Relaxed surfaces of Mn13Al11Cu4Te32 (P-4)

Miller indices refer to the conventional cell with roughly a = 8.6 Å, c = 24.1 Å. A slab's termination, or an adsorbate's site, needn't be the most stable one. Unless it was free, the lattice is the bulk crystal's, which may come from another functional.

A (001) slab (11 Al, 4 Cu, 13 Mn and 32 Te atoms, net moment 4 μB), relaxed in r2SCAN+rVV10 with the first 42 atoms held:
60
Lattice="8.5871 0 0 0 8.5871 0 0 0 38.6823" pbc="T T F"
Te 6.453 4.207 11.725
Te 2.134 4.38 11.725
Te 6.395 0.1 11.771
Te 2.192 8.487 11.771
Al 2.189 2.122 13.2
Al 6.398 6.465 13.2
Te 4.438 2.146 14.503
Te 8.494 2.173 14.46
Te 0.093 6.415 14.46
Te 4.149 6.441 14.503
Cu 4.294 0 15.926
Cu 0 4.294 15.928
Al 0 0 15.953
Al 4.294 4.294 16.008
Te 6.402 0.009 17.44
Te 2.185 8.578 17.44
Te 2.092 4.302 17.464
Te 6.495 4.285 17.464
Mn 2.143 2.139 19.088
Mn 6.442 2.139 19.098
Mn 2.145 6.448 19.098
Mn 6.445 6.448 19.088
Te 4.291 2.143 20.728
Te 0.001 2.15 20.734
Te -0.001 6.437 20.734
Te 4.297 6.444 20.728
Mn 0 0 22.371
Mn 4.294 0 22.369
Mn 0 4.294 22.373
Mn 4.294 4.294 22.371
Te 2.15 -0.001 24.008
Te 6.437 0.001 24.008
Te 2.143 4.297 24.014
Te 6.444 4.291 24.014
Mn 2.139 2.145 25.644
Mn 6.448 6.442 25.644
Mn 6.448 2.143 25.654
Mn 2.139 6.445 25.654
Te 4.285 2.092 27.278
Te 0.009 2.185 27.302
Te 8.578 6.402 27.302
Te 4.302 6.495 27.278
Te 8.272 5.892 8.336
Te 0.028 1.983 8.579
Te 4.301 2.397 8.579
Al 6.607 3.694 8.587
Te 4.004 6.572 8.552
Al 0.176 4.098 10.144
Mn 8.492 8.202 10.112
Al 4.232 4.559 10.161
Al 4.299 8.585 10.204
Al 4.525 4.213 28.838
Al 8.326 0.079 28.869
Cu 0.089 4.298 28.891
Cu 4.14 8.561 28.894
Al 2.17 6.482 29.14
Te 2.329 4.244 30.319
Te 6.589 4.693 30.322
Te 6.248 8.184 30.331
Te 1.936 0.107 30.356

A (001) slab (11 Al, 4 Cu, 13 Mn and 32 Te atoms, net moment 5.1 μB), relaxed in r2SCAN+rVV10 with the first 38 atoms held:
60
Lattice="8.5871 0 0 0 8.5871 0 0 0 37.2532" pbc="T T F"
Al 2.189 2.122 11.771
Al 6.398 6.465 11.771
Te 8.494 2.173 13.031
Te 0.093 6.415 13.031
Te 4.438 2.146 13.074
Te 4.149 6.441 13.074
Al 0 0 14.523
Cu 4.294 0 14.496
Cu 0 4.294 14.499
Al 4.294 4.294 14.579
Te 6.402 0.009 16.011
Te 2.092 4.302 16.035
Te 6.495 4.285 16.035
Te 2.185 8.578 16.011
Mn 2.143 2.139 17.659
Mn 6.442 2.139 17.669
Mn 2.145 6.448 17.669
Mn 6.445 6.448 17.659
Te 4.291 2.143 19.299
Te 0.001 2.15 19.305
Te -0.001 6.437 19.305
Te 4.297 6.444 19.299
Mn 0 0 20.942
Mn 4.294 0 20.939
Mn 0 4.294 20.944
Mn 4.294 4.294 20.942
Te 2.15 -0.001 22.579
Te 6.437 0.001 22.579
Te 2.143 4.297 22.585
Te 6.444 4.291 22.585
Mn 2.139 2.145 24.214
Mn 6.448 2.143 24.225
Mn 2.139 6.445 24.225
Mn 6.448 6.442 24.214
Te 4.285 2.092 25.849
Te 4.302 6.495 25.849
Te 0.009 2.185 25.873
Te 8.578 6.402 25.873
Te 8.037 2.201 7.112
Te 0.55 6.386 7.112
Te 4.661 2.149 7.199
Te 3.926 6.438 7.199
Mn 0 0 8.617
Al 0 4.294 8.615
Al 4.294 4.294 8.731
Al 4.294 0 8.767
Te 6.421 0.044 10.295
Te 2.118 4.322 10.279
Te 6.469 4.265 10.279
Te 2.166 8.543 10.295
Al 4.294 4.294 27.297
Al 0 0 27.373
Cu 4.294 0 27.376
Cu 0 4.294 27.506
Te 6.423 0.043 28.874
Al 7.615 2.369 28.902
Al 0.972 6.218 28.902
Te 2.164 8.544 28.874
Te 2.241 3.966 28.959
Te 6.346 4.621 28.959
